Relaxed structures: amorphous Fe72B14Si14

A learned potential made each cell by melting and quenching, and DFT then relaxed it at 0 K.

A cell of the glass, with its volume free (14 B, 72 Fe and 14 Si atoms), relaxed in r2SCAN:
100
Lattice="10.2946 0 0 0 10.2946 0 0 0 10.2946" pbc="T T T"
B 4.112 0.474 0.171
Fe 2.108 1.585 0.339
Fe 8.404 9.923 0.32
Fe 4.627 2.457 0.449
Fe 0.784 5.6 0.516
Si 10.081 1.566 0.747
B 2.948 5.501 0.738
Si 8.979 6.8 0.863
Fe 8.823 4.324 1.005
Fe 6.838 8.123 1.03
Fe 2.612 7.802 1.13
Fe 7.493 2.099 1.252
Fe 6.215 4.216 1.397
Fe 4.863 6.448 1.368
Fe 0.759 9.612 1.359
Fe 5.799 0.159 1.692
Fe 1.315 3.595 1.743
B 0.583 7.394 1.712
Fe 3.279 0.239 2.013
B 3.086 2.359 1.994
Fe 3.808 4.309 2.176
B 7.62 9.641 2.344
Fe 9.205 0.463 2.536
Fe 7.388 6.108 2.535
Si 4.482 8.538 2.496
Fe 1.976 5.918 2.552
Fe 5.219 2.472 2.777
Si 9.278 2.885 2.809
Fe 9.216 8.285 2.754
Fe 1.233 1.375 2.913
Fe 9.889 5.751 2.967
B 5.5 5.203 3.096
Fe 1.87 8.282 3.342
Fe 7.224 1.124 3.635
Fe 7.128 3.791 3.662
Fe 6.596 8.461 3.667
B 2.659 4.528 3.847
Fe 3.922 6.558 3.806
B 0.221 9.801 3.843
Si 4.689 0.484 3.926
Fe 3.156 2.45 4.119
Fe 0.685 3.669 4.255
Fe 9.791 1.467 4.601
Si 8.475 6.997 4.636
Fe 2.185 10.233 4.719
Fe 6.387 6.015 4.813
Fe 4.587 4.431 4.872
Fe 8.469 9.513 4.86
Fe 1.383 5.851 4.968
Fe 0.257 8.005 5.007
Fe 4.572 8.706 5.018
Fe 8.877 4.685 5.097
Fe 5.689 2.42 5.266
B 2.428 4.018 5.483
Si 2.575 7.741 5.625
Fe 6.267 0.037 5.655
B 6.842 4.268 5.767
Fe 1.559 1.97 5.867
B 9.793 3.039 5.911
Si 7.983 1.495 6.024
Fe 4.035 0.829 6.194
Si 6.715 8.152 6.213
Fe 0.091 10.065 6.21
Fe 4.833 6.783 6.332
Fe 9.963 6.079 6.732
Fe 2.839 5.592 6.933
Fe 3.558 3.096 6.953
Fe 0.895 4.008 7.011
Si 9.162 8.252 6.953
Fe 7.532 6.031 7.066
Si 2.172 10.141 7.26
Fe 9.865 1.721 7.381
Fe 8.264 3.694 7.351
Fe 5.544 4.568 7.386
Fe 6.119 1.933 7.563
Fe 1.151 7.987 7.557
Fe 3.576 8.234 7.754
Fe 5.448 9.611 7.786
Fe 7.893 10.062 7.823
B 4.373 6.16 8.173
Si 1.646 2.051 8.326
Fe 3.814 1.207 8.615
Si 1.089 5.722 8.562
Fe 5.936 7.332 8.66
B 4.772 3.09 8.765
Fe 0.052 10.142 8.911
Si 8.357 1.76 9.131
Fe 9.124 5.443 9.052
Fe 8.321 7.813 9.066
Fe 6.836 3.559 9.395
Fe 2.949 6.749 9.424
Fe 0.007 3.335 9.473
Fe 2.543 3.929 9.509
B 6.738 9.147 9.457
Fe 2.456 9.567 9.603
Fe 6.181 0.84 9.71
Fe 4.713 4.951 9.775
Fe 0.443 7.884 9.864
Fe 7.005 5.868 10.18
Fe 4.695 8.844 10.205

A cell of the glass, with its volume free (14 B, 72 Fe and 14 Si atoms), relaxed in r2SCAN:
100
Lattice="10.2948 0 0 0 10.2948 0 0 0 10.2948" pbc="T T T"
B 8.84 5.519 0.071
Fe 9.536 7.696 0.092
Fe 6.725 4.712 0.248
Fe 1.934 4.035 0.346
Fe 2.822 6.29 0.396
Fe 7.838 2.332 0.453
Fe 5.34 6.944 0.65
Fe 7.352 8.471 0.745
Fe 3.039 0.307 0.914
Fe 5.167 9.548 0.942
Fe 0.973 1.737 1.132
Fe 5.3 2.106 1.13
Fe 0.274 5.673 1.412
B 3.683 8.122 1.356
B 8.639 4.333 1.463
Fe 1.524 8.118 1.59
Fe 7.854 6.354 1.697
Fe 9.576 9.944 1.833
Fe 4.399 4.559 1.907
Fe 7.16 0.143 1.97
B 1.323 10.118 2.094
B 2.343 5.019 2.193
Fe 2.971 2.689 2.271
Fe 6.804 4.123 2.508
B 5.807 5.997 2.459
Fe 8.88 2.408 2.627
Si 9.72 7.566 2.569
Fe 0.744 3.684 2.656
Fe 3.658 6.634 2.709
B 2.493 0.81 2.875
Fe 4.663 0.623 3.046
Fe 5.649 8.156 3.045
Fe 3.076 9.077 3.125
Si 6.696 1.859 3.321
Fe 9.129 4.859 3.464
Fe 1.367 6.436 3.59
Fe 7.982 8.473 3.745
Fe 0.63 1.406 3.784
Fe 4.837 3.091 3.773
Si 8.733 0.282 3.95
Fe 0.644 9.243 3.94
B 6.404 10.02 3.932
Si 7.297 6.171 4.008
Fe 2.96 4.567 4.269
B 9.485 3.015 4.5
Fe 5.147 5.523 4.453
Fe 7.242 3.61 4.744
Fe 3.083 1.637 4.759
Si 0.709 4.407 4.889
Fe 9.64 6.734 4.884
Fe 3.435 7.316 4.991
B 2.614 9.247 5.103
Fe 4.631 9.587 5.122
Fe 5.818 1.4 5.567
Fe 8.413 1.6 5.809
Fe 7.009 9.631 5.84
Si 1.173 7.995 5.888
Fe 9.464 9.361 5.989
Si 7.811 7.599 6.058
Fe 0.325 2.224 6.198
Fe 4.795 3.524 6.154
Fe 9.084 4.232 6.219
Fe 1.57 0.212 6.309
Fe 7.032 5.492 6.313
Fe 2.393 3.342 6.49
Fe 1.416 5.841 6.5
Si 3.868 5.635 6.554
Fe 5.465 7.582 6.556
Si 6.986 3.087 7.028
Fe 3.85 1.386 7.119
B 5.325 10.009 7.087
Fe 3.478 8.92 7.201
Fe 9.52 6.636 7.376
Fe 7.034 0.746 7.948
Si 0.398 4.103 7.907
Fe 10.019 0.324 8.021
Fe 5.715 4.846 8.04
Fe 0.81 8.505 8.121
Fe 8.94 2.367 8.228
Si 8.482 8.779 8.206
Si 2.396 6.871 8.326
Fe 2.779 4.607 8.429
Fe 8.289 4.609 8.507
Si 2.329 0.177 8.608
Fe 4.655 6.769 8.72
Fe 1.243 2.159 8.769
Fe 6.049 8.818 8.809
Fe 4.664 0.381 9.136
Fe 5.982 2.616 9.116
Fe 7.406 6.768 9.096
Fe 0.388 5.921 9.303
Fe 3.274 8.584 9.703
Fe 3.365 2.29 9.846
Fe 8.42 0.063 9.936
B 9.865 1.456 9.921
Si 4.453 4.486 9.961
B 1.309 7.705 9.957
B 6.46 0.658 10.185
Fe 0.749 9.866 10.237
Fe 9.876 3.56 10.285

A cell of the glass, with its volume free (14 B, 72 Fe and 14 Si atoms), relaxed in r2SCAN:
100
Lattice="10.2749 0 0 0 10.2749 0 0 0 10.2749" pbc="T T T"
Si 5.971 6.121 0.141
Fe 5.819 3.799 0.201
Fe 3.519 6.041 0.36
Fe 1.195 1.209 0.558
Fe 9.962 3.652 0.65
Fe 3.296 10.063 0.736
Fe 1.242 8.754 0.753
Fe 5.51 1.057 0.966
Fe 3.523 3.657 1.081
Fe 7.434 7.695 1.06
B 3.451 8.063 1.103
B 7.7 0.885 1.16
B 1.694 4.759 1.278
Fe 9.368 9.786 1.274
Fe 7.578 2.967 1.468
Fe 2.017 6.782 2.008
B 4.673 9.191 1.985
Si 3.19 1.643 2.075
Fe 9.531 7.395 2.146
Fe 5.179 7.232 2.229
Fe 6.694 9.563 2.153
Si 5.043 5.031 2.274
Fe 1.194 2.904 2.385
Fe 0.088 5.28 2.409
Fe 7.414 5.593 2.36
Fe 9.398 1.747 2.567
B 9.021 3.86 2.613
Fe 5.171 2.802 2.708
Fe 1.333 0.267 2.772
B 0.769 8.538 2.86
Fe 2.629 4.629 3.143
Fe 2.884 8.681 3.07
Si 7.038 1.358 3.197
Fe 4.785 0.458 3.41
Si 7.41 7.83 3.508
Fe 9.205 9.7 3.647
Fe 7.336 3.673 3.922
Fe 3.717 6.391 4.215
Fe 0.982 6.667 4.227
Fe 0.052 3.741 4.323
Fe 5.075 8.517 4.293
Si 8.791 5.643 4.386
Fe 2.8 2.366 4.514
Si 4.644 4.162 4.503
Fe 0.524 1.349 4.648
Fe 6.215 6.148 4.73
Fe 7.084 9.903 4.832
Fe 1.098 9.001 4.917
Fe 3.102 10.272 4.966
B 3.134 8.19 5.099
Fe 8.272 1.74 5.243
Fe 5.666 1.967 5.234
Fe 9.012 7.849 5.386
Fe 2.282 4.561 5.534
B 5.141 10.22 5.603
B 4.521 7.169 6.025
Si 9.547 10.1 5.996
Fe 6.346 4.205 6.133
B 4.119 3.126 6.165
Fe 8.62 3.858 6.268
Fe 0.196 5.524 6.26
Fe 6.401 8.159 6.371
Si 0.463 2.933 6.497
Fe 2.38 7.002 6.51
Fe 4.233 5.201 6.727
Fe 1.442 0.771 6.778
Fe 8.138 6.131 6.816
Fe 3.837 1.183 6.891
B 6.081 6.154 6.941
B 7.168 2.533 7.082
Fe 4.103 9.008 7.138
Fe 6.523 0.474 7.196
Si 1.19 8.797 7.26
Fe 2.589 3.214 7.53
Fe 8.371 8.92 7.628
Fe 8.841 1.367 7.7
Fe 5.244 2.805 7.862
Fe 10.18 7.018 8.096
Si 1.92 5.557 8.152
Fe 4.668 6.945 8.304
B 6.084 8.911 8.302
Fe 9.808 4.344 8.437
Fe 6.915 4.638 8.466
Fe 0.71 2.063 8.717
Si 2.411 0.099 8.816
Fe 7.179 7.228 8.776
Fe 4.864 0.172 8.981
Si 4.101 4.458 8.997
Fe 10.259 9.897 9.017
Fe 2.597 7.893 9.233
Fe 6.875 1.927 9.298
Fe 3.535 2.072 9.588
B 8.137 3.527 9.801
Fe 1.815 3.92 9.76
Fe 7.435 9.789 9.776
Si 9.282 7.958 9.988
Fe 9.106 1.595 10.137
Fe 8.463 5.581 10.26
Fe 0.687 6.107 10.257
Fe 5.233 8.443 10.268

A cell of the glass, with its volume free (14 B, 72 Fe and 14 Si atoms), relaxed in r2SCAN:
100
Lattice="10.2968 0 0 0 10.2968 0 0 0 10.2968" pbc="T T T"
Fe 1.786 3.116 0.011
Fe 6.339 1.626 0.132
Fe 4.073 2.196 0.125
Si 3.641 4.838 0.331
B 7.47 7.407 0.308
Fe 6.68 9.334 0.488
Fe 9.472 6.836 0.595
B 1.077 7.351 0.558
Fe 8.765 0.621 0.693
Fe 3.054 7.639 0.769
Fe 5.472 7.081 0.946
Fe 7.35 5.336 0.982
Fe 1.47 5.399 1.027
Fe 0.35 9.282 1.171
B 8.464 8.648 1.265
Fe 4.565 9.849 1.384
Fe 5.486 4.084 1.494
Si 9.373 4.642 1.71
Fe 10.233 2.405 1.777
Fe 2.408 1.059 1.913
Fe 7.543 2.808 2.076
Si 6.759 0.501 2.177
Fe 2.914 3.417 2.167
Fe 4.974 1.936 2.389
Si 7.972 6.837 2.583
Fe 3.38 5.748 2.676
Fe 1.217 7.209 2.696
B 8.653 1.209 2.84
Si 2.245 9.276 2.945
Fe 6.568 8.668 2.997
Fe 0.922 4.543 3.086
Fe 5.886 5.981 3.077
Si 4.336 7.904 3.05
Fe 0.203 0.417 3.228
Fe 9.375 8.517 3.158
Fe 4.351 0 3.683
B 3.353 2.05 3.695
Fe 7.783 4.574 3.728
Si 1.23 2.387 3.897
Fe 5.235 3.797 3.875
Fe 9.719 6.102 4.025
Fe 6.874 1.093 4.37
Fe 8.928 2.517 4.485
Fe 2.851 4.119 4.599
Fe 2.354 0.548 4.843
Si 8.8 10.115 4.836
Fe 1.797 6.284 4.9
Fe 6.963 7.131 4.931
Fe 4.476 6.241 4.96
Fe 0.767 9.003 4.984
B 6.326 5.127 5.124
Si 5.846 9.381 5.149
Fe 4.69 1.917 5.225
Fe 0.316 4.061 5.379
Fe 3.19 8.402 5.354
Fe 9.23 7.73 5.638
Fe 0.213 1.255 5.911
Fe 6.801 3.247 5.975
B 0.041 6.108 6.051
B 8.042 1.38 6.196
Si 4.465 4.105 6.239
Fe 8.38 5.24 6.235
B 6.208 1.142 6.424
Fe 2.54 2.472 6.389
Fe 4.115 0.076 6.658
Fe 5.247 7.854 6.775
Fe 1.336 7.558 6.949
Fe 3.283 6.099 6.994
Fe 7.394 9.761 6.982
Fe 9.073 2.993 7.051
Fe 5.988 5.587 7.186
Si 7.635 7.412 7.22
Si 9.885 9.2 7.216
Fe 1.742 10.165 7.256
Fe 0.959 4.888 7.455
Fe 4.967 2.369 7.762
B 7.38 4.019 7.942
Fe 7.201 1.826 8.147
Fe 0.81 2.54 8.098
Fe 9.749 6.718 8.133
B 9.008 4.692 8.171
Fe 3.351 8.368 8.2
Fe 3.188 4.009 8.398
Fe 9.316 0.774 8.493
Si 2.92 1.472 8.531
Fe 5.161 0.113 8.881
Fe 6.279 8.142 8.873
Fe 7.6 5.937 9.037
B 7.331 0.008 9.125
Si 1.942 6.368 9.074
Fe 4.544 6.392 9.064
Fe 0.883 8.619 9.189
Fe 5.751 4.048 9.42
Fe 8.712 8.689 9.382
Fe 10.231 4.641 9.725
B 10.021 2.373 9.928
Fe 8.182 3.296 9.881
Fe 1.01 0.822 10.038
B 4.618 8.575 9.965
Fe 2.95 9.895 10.008
